Relaxed structures: GaAs0.4375Sb0.5625/AlAs0.5Sb0.5 on InP(001)

Each layer is strained to the substrate's lattice, and an alloy is one quasirandom cell.

A superlattice of the two layers (Al24As23Ga24Sb25), relaxed in r2SCAN:
96
Lattice="8.3226 0 0 0 8.3226 0 0 0 35.5764" pbc="T T T"
Ga 8.317 4.16 0.525
Ga 0.045 0.01 0.648
Ga 4.17 4.04 0.621
Ga 4.101 0.105 0.744
As 2.044 0.048 2.118
Sb 2.051 4.136 2.116
Sb 6.267 0.036 2.229
Sb 6.275 4.122 2.173
Ga 2.076 6.348 3.532
Ga 1.983 2 3.649
Ga 6.238 6.229 3.718
Ga 6.363 2.089 3.83
As 0.076 2.065 5.211
Sb 4.112 2.07 5.209
Sb 0.062 6.251 5.195
Sb 4.091 6.256 5.203
Ga 0.1 0.099 6.688
Ga 0.116 4.056 6.671
Ga 4.051 0.003 6.796
Ga 4.034 4.161 6.775
As 2.041 0.028 8.206
Sb 6.27 0.029 8.196
As 2.041 4.132 8.205
Sb 6.268 4.133 8.197
Ga 1.988 6.24 9.543
Ga 2.068 2.081 9.633
Ga 6.361 6.256 9.722
Ga 6.241 2.067 9.809
As 0.048 2.071 11.093
As 4.103 2.063 11.093
As 0.069 6.257 11.094
Sb 4.119 6.252 11.103
Ga 0.031 4.16 12.435
Ga 0.111 0.009 12.504
Ga 4.138 4.044 12.535
Ga 4.037 0.11 12.601
Sb 6.266 0.035 13.991
Sb 6.277 4.123 14.034
As 2.042 0.047 14.067
Sb 2.05 4.137 14.078
Ga 2.076 6.35 15.491
Ga 6.239 6.267 15.527
Ga 1.973 1.998 15.604
Ga 6.355 2.049 15.64
As 0.001 2.033 17.106
Sb 4.164 2.045 17.093
Sb 4.158 6.284 17.092
Sb 8.321 6.272 17.087
Al 8.255 4.044 18.523
Al 8.313 0.101 18.633
Al 4.254 4.161 18.638
Al 4.166 0.007 18.747
As 6.292 4.127 20.032
As 2.042 0.04 20.063
As 6.278 0.029 20.059
Sb 2.054 4.138 20.095
Al 6.346 6.242 21.38
Al 6.256 2.074 21.473
Al 1.961 6.371 21.503
Al 2.074 1.967 21.597
As 4.204 2.03 22.898
As 8.286 2.047 22.911
Sb 4.192 6.268 22.925
As 8.274 6.282 22.916
Al 8.31 4.16 24.23
Al 8.218 0.01 24.341
Al 4.166 4.024 24.336
Al 4.283 0.115 24.449
Sb 2.054 0.037 25.887
As 6.288 0.052 25.875
Sb 2.04 4.113 25.881
Sb 6.275 4.131 25.891
Al 6.248 6.374 27.302
Al 6.353 1.969 27.426
Al 2.085 6.235 27.429
Al 1.949 2.076 27.552
Sb 4.195 2.048 28.963
As 8.267 2.035 28.982
Sb 4.212 6.281 28.97
Sb 8.28 6.267 28.967
Al 8.191 4.043 30.408
Al 8.313 0.098 30.513
Al 4.313 4.158 30.518
Al 4.164 0.01 30.622
As 2.043 0.043 31.933
As 6.275 0.03 31.943
Sb 2.055 4.137 31.893
As 6.29 4.125 31.991
Al 1.965 6.344 33.336
Al 6.354 6.268 33.294
Al 2.075 1.997 33.436
Al 6.253 2.045 33.393
As 4.168 2.032 34.775
As 8.319 2.046 34.779
Sb 4.166 6.271 34.795
As 8.314 6.284 34.784
